Relaxed surfaces of BiPdTe (P213)

Miller indices refer to the conventional cell with roughly a = 6.6 Å. A slab's termination, or an adsorbate's site, needn't be the most stable one. Unless it was free, the lattice is the bulk crystal's, which may come from another functional.

A (100) slab with Bi2Te2 beyond the crystal's formula (Bi8Pd6Te8), relaxed in r2SCAN+rVV10:
22
Lattice="6.6874 0 0 0 6.6874 0 0 0 26.1491" pbc="T T F"
Te 4.383 4.006 7.273
Bi 5.255 0.063 7.472
Bi 0.913 4.184 8.707
Te 2.604 0.842 8.758
Pd 3.41 3.276 9.726
Pd 0.029 6.583 9.785
Te 5.97 2.462 10.498
Bi 4.155 5.774 10.618
Bi 2.5 2.481 12.201
Te 0.896 5.813 12.244
Pd 6.674 3.338 13.026
Pd 3.33 0.005 13.123
Bi 5.843 0.863 13.948
Te 4.24 4.218 13.905
Bi 0.811 4.257 15.531
Te 2.627 0.882 15.651
Pd 0.066 0.067 16.423
Pd 3.373 3.448 16.364
Te 5.948 2.502 17.391
Bi 4.257 5.847 17.442
Bi 1.911 3.281 18.677
Te 1.04 6.025 18.876

A (100) slab with Bi2Te4 beyond the crystal's formula (Bi14Pd12Te16), relaxed in r2SCAN+rVV10:
42
Lattice="9.4575 0 0 0 9.4575 0 0 0 26.1491" pbc="T T F"
Te 1.013 2.794 7.355
Te 5.859 7.932 7.415
Bi 7.935 1.094 7.514
Bi 8.202 4.589 8.716
Te 4.778 3.404 8.767
Te 9.451 8.212 8.786
Bi 3.559 9.248 8.859
Pd 2.391 2.421 9.672
Pd 7.103 7.17 9.696
Pd 7.082 2.313 9.838
Pd 2.323 7.107 9.969
Bi 4.772 5.861 10.43
Te 1.111 4.777 10.508
Bi 0.077 1.174 10.552
Te 5.855 0.024 10.702
Bi 8.317 7.082 12.145
Bi 3.588 2.399 12.161
Te 7.084 3.569 12.282
Te 2.372 8.385 12.323
Pd 9.455 4.722 13.019
Pd 4.752 4.753 13.046
Pd 9.427 -0.001 13.075
Pd 4.707 0.009 13.166
Te 1.093 2.363 13.826
Bi 2.376 5.868 13.945
Te 5.882 7.093 13.87
Bi 7.057 1.142 14.046
Te 9.447 8.321 15.504
Te 4.676 3.612 15.586
Bi 8.294 4.636 15.576
Bi 3.598 9.422 15.767
Pd 2.345 2.407 16.188
Pd 7.154 7.085 16.315
Pd 2.305 7.057 16.429
Pd 7.042 2.342 16.497
Bi 0.219 1.168 17.342
Te 1.262 4.714 17.327
Bi 4.889 5.942 17.412
Te 6.074 9.393 17.409
Bi 8.383 6.22 18.629
Te 1.563 8.277 18.728
Te 6.658 3.708 18.809

A (100) slab with Bi4Te6 beyond the crystal's formula (Bi16Pd12Te18), relaxed in r2SCAN+rVV10:
46
Lattice="6.6874 0 0 0 13.3749 0 0 0 29.5206" pbc="T T F"
Te 1.293 11.27 7.639
Bi 0.057 8.937 8.931
Te 2.632 1.144 8.957
Te 2.825 7.889 9.018
Bi 6.527 1.884 9.203
Bi 2.485 10.835 10.346
Bi 2.437 4.221 10.432
Te 5.865 5.766 10.48
Te 5.754 12.582 10.475
Pd 3.352 0.077 11.354
Pd 3.413 6.708 11.377
Pd 0.026 3.343 11.516
Pd 0.08 10.026 11.463
Te 4.16 2.586 12.243
Bi 0.888 7.462 12.231
Bi 0.857 0.788 12.287
Te 4.321 9.16 12.318
Bi 4.234 5.826 13.837
Bi 4.192 12.462 13.827
Te 0.873 10.875 13.93
Te 0.849 4.174 13.995
Pd 3.343 3.329 14.74
Pd 3.328 9.978 14.746
Pd 0.022 6.654 14.786
Pd 6.659 13.336 14.779
Te 2.47 0.839 15.565
Te 2.478 7.522 15.562
Bi 5.796 2.442 15.719
Bi 5.818 9.156 15.666
Te 5.719 12.499 17.195
Bi 2.474 4.13 17.251
Te 5.856 5.926 17.295
Bi 2.457 10.801 17.282
Pd 3.304 6.685 18.031
Pd 3.274 13.365 18.036
Pd 6.625 10.048 18.142
Pd 6.657 3.421 18.179
Te 4.178 9.114 19.032
Te 4.256 2.543 19.061
Bi 0.89 7.548 19.106
Bi 0.869 0.81 19.154
Bi 3.479 5.227 20.341
Te 0.505 11.268 20.487
Te 0.694 4.466 20.583
Bi 3.29 12.283 20.574
Te 2.058 1.243 21.868

A (100) slab with Bi4Te6 beyond the crystal's formula (Bi14Pd10Te16), relaxed in r2SCAN+rVV10:
40
Lattice="9.4575 0 0 0 9.4575 0 0 0 26.1491" pbc="T T F"
Te 1.003 2.733 7.353
Bi 7.849 1.116 7.489
Te 5.614 8.051 7.511
Te 9.352 8.322 8.633
Te 4.778 3.427 8.836
Bi 8.267 4.591 8.797
Bi 3.336 9.157 9.225
Pd 2.415 2.353 9.674
Pd 7.081 7.16 9.67
Pd 7.083 2.317 9.848
Bi 0.071 1.195 10.529
Te 1.189 4.761 10.525
Bi 4.775 5.868 10.495
Te 5.883 0.022 10.722
Bi 8.362 7.044 12.078
Bi 3.618 2.369 12.226
Te 7.107 3.547 12.295
Te 2.431 8.357 12.295
Pd 0.028 4.69 13.028
Pd 9.453 9.425 13.002
Pd 4.823 4.72 13.082
Pd 4.739 9.431 13.2
Te 1.089 2.321 13.858
Te 5.934 7.087 13.852
Bi 7.088 1.107 14.042
Bi 2.431 5.826 13.971
Te 0.004 8.291 15.443
Te 4.703 3.537 15.613
Bi 8.27 4.644 15.559
Bi 3.58 9.433 15.748
Pd 7.167 7.09 16.29
Pd 2.317 7.071 16.443
Pd 7.128 2.312 16.519
Bi 0.334 1.366 16.958
Bi 4.905 5.895 17.341
Te 1.153 4.789 17.411
Te 6.07 9.386 17.373
Bi 8.389 6.308 18.636
Te 1.424 8.495 18.634
Te 6.729 3.733 18.818

A (100) slab with Bi4Te2 beyond the crystal's formula (Bi16Pd12Te14), relaxed in r2SCAN+rVV10:
42
Lattice="6.6874 0 0 0 13.3749 0 0 0 26.1491" pbc="T T F"
Te 2.703 7.749 7.229
Bi 6.637 8.588 7.448
Bi 5.196 2.071 7.927
Te 5.866 12.533 8.648
Te 5.842 5.929 8.713
Bi 2.483 10.995 8.751
Bi 2.459 4.252 8.851
Pd 3.51 0.073 9.719
Pd 3.405 6.746 9.695
Pd 0.079 10.048 9.772
Pd 6.686 3.355 9.869
Bi 0.931 0.766 10.47
Te 4.193 9.293 10.469
Bi 0.912 7.505 10.551
Te 4.135 2.61 10.681
Bi 4.199 5.859 12.207
Te 0.858 10.908 12.236
Bi 4.254 12.521 12.21
Te 0.837 4.238 12.295
Pd 0.008 6.713 13.046
Pd 3.342 10.018 13.009
Pd 0.037 0 13.067
Pd 3.274 3.38 13.202
Te 2.498 0.888 13.892
Te 2.472 7.565 13.894
Bi 5.801 9.214 13.93
Bi 5.786 2.491 13.984
Bi 2.449 10.843 15.503
Te 5.896 5.979 15.593
Te 5.846 12.635 15.608
Bi 2.384 4.129 15.775
Pd 3.27 0.007 16.33
Pd 3.327 6.721 16.339
Pd 6.645 10.109 16.416
Pd 6.488 3.421 16.488
Bi 0.864 0.951 17.346
Bi 0.903 7.672 17.384
Te 4.19 9.288 17.387
Te 4.144 2.482 17.556
Bi 4.768 5.382 18.288
Bi 3.393 11.936 18.667
Te 0.633 11.138 18.877
